Relaxed structures: In0.875Ga0.125As/AlSb on In0.75Al0.25As(001)

Each layer is strained to the substrate's lattice, and an alloy is one quasirandom cell.

A superlattice of the two layers (Al24As24Ga3In21Sb24), relaxed in r2SCAN:
96
Lattice="8.4584 0 0 0 8.4584 0 0 0 37.2747" pbc="T T T"
In 0.002 0.004 0.717
In 4.226 0.005 0.722
In 0.002 4.224 0.719
Ga 4.228 4.225 0.716
As 2.213 4.216 2.173
As 6.245 4.224 2.158
As 2.113 0.013 2.266
As 6.345 0.005 2.252
In 2.133 2.137 3.804
In 6.326 2.137 3.77
In 2.131 6.322 3.757
In 6.325 6.322 3.752
As 8.438 2.124 5.333
As 4.231 6.343 5.315
As 8.454 6.332 5.286
As 4.25 2.115 5.362
In 8.431 4.25 6.871
In 4.254 4.251 6.879
In 4.252 8.436 6.884
In 8.43 8.435 6.877
As 2.121 0 8.398
As 2.112 4.23 8.371
As 6.344 4.328 8.468
As 6.331 8.355 8.494
In 2.137 2.132 9.926
In 6.326 2.128 9.925
In 2.132 6.328 9.924
Ga 6.326 6.323 9.929
As 8.359 6.343 11.334
As 0.002 2.111 11.426
As 4.325 6.253 11.417
As 4.233 2.211 11.51
Ga 4.255 4.253 12.907
In 8.442 4.252 12.918
In 4.25 8.437 12.919
In 8.437 8.431 12.922
As 2.22 4.256 14.337
As 6.245 4.236 14.382
As 2.116 8.439 14.437
As 6.342 8.455 14.484
In 2.138 2.144 15.926
In 6.323 2.143 15.973
In 2.138 6.32 15.968
In 6.322 6.319 15.985
As 0.014 2.137 17.506
As 0.006 6.324 17.525
As 4.216 2.121 17.552
As 4.225 6.34 17.572
Al 0.005 0.005 18.827
Al 4.225 0.005 18.869
Al 0.005 4.227 18.862
Al 4.224 4.226 18.881
Sb 2.104 0.002 20.438
Sb 6.355 0.004 20.428
Sb 6.349 4.227 20.445
Sb 2.11 4.228 20.455
Al 2.111 2.111 22.026
Al 6.348 2.112 22.021
Al 2.111 6.348 22.024
Al 6.348 6.348 22.016
Sb 4.231 2.113 23.604
Sb 8.457 2.114 23.611
Sb 4.231 6.346 23.602
Sb 8.457 6.345 23.608
Al -0.001 0 25.191
Al 4.23 0 25.189
Al -0.001 4.23 25.191
Al 4.23 4.23 25.188
Sb 2.114 0 26.772
Sb 6.344 0 26.773
Sb 2.114 4.229 26.775
Sb 6.345 4.229 26.776
Al 2.112 2.112 28.357
Al 6.347 2.112 28.358
Al 2.112 6.347 28.357
Al 6.347 6.347 28.358
Sb 0 2.105 29.95
Sb 4.229 2.112 29.934
Sb 4.229 6.347 29.934
Sb 0 6.353 29.949
Al 4.23 0 31.519
Al -0.001 4.23 31.518
Al 4.23 4.23 31.508
Al 0 8.457 31.556
Sb 2.137 -0.001 33.127
Sb 2.119 4.229 33.09
Sb 6.339 4.23 33.092
Sb 6.322 8.457 33.129
Al 2.14 2.132 34.694
Al 6.318 2.132 34.697
Al 2.14 6.326 34.696
Al 6.318 6.326 34.7
Sb 0.001 2.114 36.209
Sb 0.003 6.343 36.216
Sb 4.228 2.203 36.309
Sb 4.226 6.255 36.316
